Relaxed structures: Amm2 BaTiO3(010) on Fm-3m Mg2Ge(111)

4 cells of BaTiO3(010) on 5 of Mg2Ge(111), with [100] along [1-21]; the film is strained by −1.4% and −2.2% in the plane and +1.3% along its normal. The learned potential PET-MAD placed the film on the substrate, for up to three pairs of terminations. DFT then relaxed up to 6 Å on each side of the interface, with the rest of the substrate held and the rest of the film rigid, and the same atoms of each slab alone.

The interface (28 Ba, 35 Ge, 70 Mg, 84 O and 28 Ti atoms), relaxed in r2SCAN+rVV10:
245
Lattice="0 7.7679 0 -11.2121 -3.884 0 0 0 60.48" pbc="T T F"
Mg -6.728 -1.293 7.606
Mg -8.97 2.59 7.606
Mg -4.485 2.59 7.606
Mg -0.001 2.59 7.606
Mg -2.243 6.474 7.606
Ge -8.971 0 8.308
Ge -4.486 0 8.308
Ge -0.002 0 8.308
Ge -6.729 3.884 8.308
Ge -2.244 3.884 8.308
Mg -8.969 -2.589 9.307
Mg -6.726 1.295 9.307
Mg -2.242 1.295 9.307
Mg -4.484 5.179 9.307
Mg 0.001 5.179 9.307
Mg -8.968 0 11.105
Mg -4.484 0 11.105
Mg -11.211 3.884 11.105
Mg -6.726 3.884 11.105
Mg -2.241 3.884 11.105
Ge -8.97 -2.589 12.046
Ge -6.727 1.295 12.046
Ge -2.242 1.295 12.046
Ge -4.485 5.179 12.046
Ge 0 5.179 12.046
Mg -6.727 -1.295 12.946
Mg -8.97 2.589 12.946
Mg -4.485 2.589 12.946
Mg 0 2.589 12.946
Mg -2.242 6.473 12.946
Mg -8.97 -2.589 14.777
Mg -6.727 1.295 14.777
Mg -2.242 1.295 14.777
Mg -4.485 5.179 14.777
Mg 0 5.179 14.777
Ge -6.727 -1.295 15.692
Ge -8.97 2.589 15.692
Ge -4.485 2.589 15.692
Ge 0 2.589 15.692
Ge -2.242 6.473 15.692
Mg -8.97 0 16.608
Mg -4.485 0 16.608
Mg 0 0 16.608
Mg -6.727 3.884 16.608
Mg -2.242 3.884 16.608
Mg -6.727 -1.295 18.439
Mg -8.97 2.589 18.439
Mg -4.485 2.589 18.439
Mg 0 2.589 18.439
Mg -2.242 6.473 18.439
Ge -8.97 0 19.354
Ge -4.485 0 19.354
Ge 0 0 19.354
Ge -6.727 3.884 19.354
Ge -2.242 3.884 19.354
Mg -8.97 -2.589 20.269
Mg -6.727 1.295 20.269
Mg -2.242 1.295 20.269
Mg -4.485 5.179 20.269
Mg 0 5.179 20.269
Mg -8.97 0 22.1
Mg -4.485 0 22.1
Mg 0 0 22.1
Mg -6.727 3.884 22.1
Mg -2.242 3.884 22.1
Ge -8.97 -2.589 23.016
Ge -6.727 1.295 23.016
Ge -2.242 1.295 23.016
Ge -4.485 5.179 23.016
Ge 0 5.179 23.016
Mg -6.727 -1.295 23.931
Mg -8.97 2.589 23.931
Mg -4.485 2.589 23.931
Mg 0 2.589 23.931
Mg -2.242 6.473 23.931
Mg -8.97 -2.589 25.762
Mg -6.727 1.295 25.762
Mg -2.242 1.295 25.762
Mg -4.485 5.179 25.762
Mg 0 5.179 25.762
Ge -0.002 2.566 26.643
Ge -6.731 -1.292 26.677
Ge -8.952 2.609 26.692
Ge -4.487 2.588 26.677
Ge -2.254 6.499 26.68
Mg -8.989 0 27.595
Mg -11.203 3.862 27.644
Mg -2.232 3.89 27.576
Mg -4.533 0.024 27.667
Mg -6.675 3.917 27.674
Mg -11.2 -1.383 29.407
Mg -8.902 2.658 29.448
Mg -2.282 6.551 29.421
Mg -6.687 -1.287 29.495
Mg -4.496 2.597 29.492
Ge -2.189 3.851 30.236
Ge -9.033 -0.036 30.269
Ge -11.19 -3.863 30.53
Ge -4.584 0.041 30.487
Ge -6.59 3.933 30.5
Mg -0.024 5.166 30.837
Mg -8.816 -2.532 31.32
Mg -2.34 1.349 31.314
Mg -7.063 1.367 31.395
Mg -4.111 5.267 31.379
O -8.111 1.517 33.071
O -2.833 1.486 33.177
O -3.242 5.336 33.22
O -8.68 -2.444 33.261
Ba -10.011 -0.429 34.246
Ba -4.446 -0.415 34.308
Ba -10.04 3.34 34.262
Ba -4.461 3.343 34.368
O -1.486 3.448 34.443
O -1.52 7.24 34.449
O -7.103 -0.515 34.519
Ti -1.905 5.341 34.49
Ti -7.42 -2.432 34.602
Ti -1.742 1.465 34.6
O -7.103 3.438 34.598
Ti -7.334 1.459 34.662
O -0.09 1.458 35.735
O -5.743 1.448 35.847
O -0.175 5.347 35.844
O -5.726 5.36 35.828
O -8.678 1.447 35.853
O -2.981 1.468 35.899
O -3.009 5.332 35.91
O -8.588 -2.409 35.958
Ti -10.143 -2.421 37.312
O -10.034 -0.485 37.29
O -4.404 -0.475 37.304
Ba -1.663 -0.496 37.337
Ti -10.194 1.461 37.289
O -10.027 3.404 37.283
O -4.416 3.395 37.291
Ba -1.66 3.424 37.34
Ti -4.558 5.351 37.304
Ba -7.277 -0.478 37.369
Ti -4.524 1.461 37.372
Ba -7.282 3.407 37.375
O -5.83 1.458 38.702
O -0.249 1.456 38.659
O -5.846 5.343 38.684
O -0.235 5.344 38.693
O -8.659 -2.425 38.779
O -8.63 1.458 38.773
O -3.048 1.461 38.768
O -3.034 5.34 38.778
Ti -7.379 -2.389 40.188
Ba -10.109 -0.475 40.187
O -7.225 -0.496 40.189
Ba -4.503 -0.475 40.187
O -1.619 -0.497 40.189
Ti -7.379 1.495 40.188
Ti -1.773 1.495 40.188
Ba -10.109 3.409 40.187
O -7.225 3.387 40.189
Ba -4.503 3.409 40.187
O -1.619 3.388 40.189
Ti -1.773 5.379 40.188
O -8.617 -2.44 41.599
O -8.617 1.444 41.599
O -5.814 1.444 41.65
O -3.011 1.444 41.599
O -0.208 1.444 41.65
O -5.814 5.328 41.65
O -3.011 5.328 41.599
O -0.208 5.328 41.65
Ti -10.182 -2.389 43.06
O -10.028 -0.497 43.06
Ba -7.306 -0.475 43.059
O -4.422 -0.496 43.06
Ba -1.7 -0.475 43.059
Ti -10.182 1.495 43.06
Ti -4.576 1.495 43.06
O -10.028 3.388 43.06
Ba -7.306 3.409 43.059
O -4.422 3.388 43.06
Ba -1.7 3.409 43.059
Ti -4.576 5.379 43.06
O -8.617 -2.44 44.522
O -8.617 1.444 44.522
O -5.814 1.444 44.471
O -3.011 1.444 44.522
O -0.208 1.444 44.471
O -5.814 5.328 44.471
O -3.011 5.328 44.522
O -0.208 5.328 44.471
Ti -7.379 -2.389 45.932
Ba -10.109 -0.475 45.931
O -7.225 -0.496 45.932
Ba -4.503 -0.475 45.931
O -1.619 -0.497 45.932
Ti -7.379 1.495 45.932
Ti -1.773 1.495 45.932
Ba -10.109 3.409 45.931
O -7.225 3.387 45.932
Ba -4.503 3.409 45.931
O -1.619 3.388 45.932
Ti -1.773 5.379 45.932
O -8.617 -2.44 47.343
O -8.617 1.444 47.343
O -3.011 1.444 47.343
O -3.011 5.328 47.343
O -5.814 1.444 47.393
O -0.208 1.444 47.393
O -5.814 5.328 47.393
O -0.208 5.328 47.393
Ti -10.192 -2.421 48.823
O -10.027 -0.496 48.813
Ba -7.294 -0.485 48.766
O -4.421 -0.497 48.813
Ba -1.688 -0.485 48.766
Ti -10.192 1.463 48.823
Ti -4.586 1.463 48.823
O -10.027 3.387 48.813
Ba -7.294 3.398 48.766
O -4.421 3.387 48.813
Ba -1.688 3.398 48.766
Ti -4.586 5.347 48.823
O -8.63 -2.435 50.189
O -8.63 1.449 50.189
O -3.024 1.449 50.189
O -3.024 5.333 50.189
O -5.763 1.45 50.262
O -0.157 1.45 50.262
O -5.763 5.334 50.262
O -0.157 5.334 50.262
Ti -7.501 -2.431 51.6
Ti -7.501 1.453 51.6
Ti -1.895 1.453 51.6
Ti -1.895 5.337 51.6
O -7.106 -0.49 51.709
O -1.5 -0.49 51.709
O -7.106 3.394 51.709
O -1.5 3.394 51.709
Ba -10.089 -0.489 51.8
Ba -4.483 -0.489 51.8
Ba -10.089 3.395 51.8
Ba -4.483 3.395 51.8
O -8.701 -2.432 52.862
O -8.701 1.452 52.862
O -3.095 1.452 52.862
O -3.095 5.336 52.862

The strained slab of Amm2 BaTiO3(010) alone (28 Ba, 84 O and 28 Ti atoms), relaxed in r2SCAN+rVV10:
140
Lattice="0 7.7679 0 -11.2121 -3.884 0 0 0 33.6" pbc="T T F"
O -8.727 -2.415 7.01
O -8.727 1.469 7.01
O -3.122 1.47 7.01
O -3.121 5.353 7.01
Ba -10.102 -0.473 8.079
Ba -4.497 -0.473 8.078
Ba -10.103 3.411 8.079
Ba -4.497 3.411 8.081
O -7.122 -0.473 8.156
O -1.516 -0.473 8.156
O -7.122 3.411 8.157
O -1.515 3.411 8.156
Ti -7.514 -2.415 8.257
Ti -7.514 1.469 8.257
Ti -1.909 1.469 8.257
Ti -1.909 5.353 8.257
O -5.774 1.468 9.595
O -0.168 1.469 9.595
O -5.774 5.353 9.595
O -0.168 5.353 9.595
O -8.638 -2.415 9.679
O -8.637 1.469 9.679
O -3.031 1.469 9.679
O -3.031 5.353 9.679
Ti -10.202 -2.414 11.042
O -10.041 -0.474 11.047
O -4.435 -0.474 11.048
Ti -10.202 1.47 11.042
Ti -4.596 1.47 11.042
O -10.041 3.41 11.047
O -4.435 3.41 11.047
Ti -4.596 5.355 11.042
Ba -7.302 -0.47 11.084
Ba -1.696 -0.47 11.084
Ba -7.302 3.414 11.084
Ba -1.696 3.413 11.084
O -5.848 1.466 12.445
O -0.242 1.466 12.445
O -5.848 5.349 12.445
O -0.242 5.35 12.445
O -8.641 -2.418 12.537
O -8.641 1.466 12.538
O -3.035 1.466 12.537
O -3.035 5.349 12.537
Ti -7.39 -2.381 13.929
Ba -10.12 -0.467 13.928
O -7.236 -0.489 13.929
Ba -4.514 -0.467 13.928
O -1.63 -0.489 13.929
Ti -7.39 1.503 13.929
Ti -1.784 1.503 13.929
Ba -10.12 3.417 13.928
O -7.236 3.395 13.929
Ba -4.514 3.417 13.928
O -1.63 3.395 13.929
Ti -1.784 5.386 13.929
O -8.628 -2.432 15.339
O -8.628 1.452 15.339
O -3.022 1.452 15.339
O -3.022 5.336 15.339
O -5.826 1.452 15.39
O -0.22 1.452 15.39
O -5.826 5.336 15.39
O -0.22 5.335 15.39
Ti -10.193 -2.381 16.801
O -10.039 -0.489 16.801
Ba -7.317 -0.467 16.799
O -4.433 -0.489 16.801
Ba -1.711 -0.467 16.799
Ti -10.193 1.503 16.801
Ti -4.587 1.503 16.801
O -10.039 3.395 16.801
Ba -7.317 3.417 16.799
O -4.433 3.395 16.801
Ba -1.711 3.417 16.799
Ti -4.587 5.386 16.801
O -5.825 1.452 18.211
O -0.219 1.452 18.211
O -5.825 5.336 18.211
O -0.219 5.336 18.211
O -8.629 -2.432 18.262
O -8.629 1.452 18.262
O -3.023 1.451 18.262
O -3.023 5.336 18.262
Ti -7.39 -2.381 19.673
Ba -10.12 -0.467 19.671
O -7.236 -0.489 19.673
Ba -4.514 -0.467 19.671
O -1.63 -0.489 19.673
Ti -7.39 1.503 19.673
Ti -1.784 1.503 19.673
Ba -10.12 3.417 19.671
O -7.236 3.395 19.673
Ba -4.514 3.417 19.671
O -1.63 3.395 19.673
Ti -1.784 5.386 19.673
O -8.628 -2.432 21.083
O -8.628 1.452 21.083
O -5.826 1.452 21.134
O -3.022 1.452 21.083
O -0.22 1.452 21.134
O -5.826 5.336 21.134
O -3.022 5.336 21.083
O -0.22 5.335 21.134
Ba -7.305 -0.477 22.507
Ba -1.699 -0.477 22.507
Ba -7.305 3.406 22.507
Ba -1.699 3.406 22.507
Ti -10.204 -2.413 22.564
O -10.039 -0.489 22.553
O -4.433 -0.489 22.553
Ti -10.204 1.471 22.564
Ti -4.598 1.471 22.564
O -10.039 3.395 22.553
O -4.433 3.395 22.553
Ti -4.598 5.355 22.564
O -8.642 -2.427 23.93
O -8.642 1.457 23.93
O -3.036 1.457 23.93
O -3.036 5.341 23.93
O -5.775 1.458 24.002
O -0.169 1.458 24.002
O -5.775 5.342 24.002
O -0.169 5.342 24.002
Ti -7.513 -2.423 25.341
Ti -7.513 1.461 25.341
Ti -1.907 1.461 25.341
Ti -1.907 5.345 25.341
O -7.117 -0.482 25.449
O -1.511 -0.482 25.449
O -7.117 3.402 25.449
O -1.511 3.402 25.449
Ba -10.101 -0.481 25.541
Ba -4.495 -0.481 25.541
Ba -10.101 3.403 25.541
Ba -4.495 3.403 25.541
O -8.713 -2.424 26.603
O -8.713 1.46 26.603
O -3.107 1.46 26.603
O -3.107 5.344 26.603
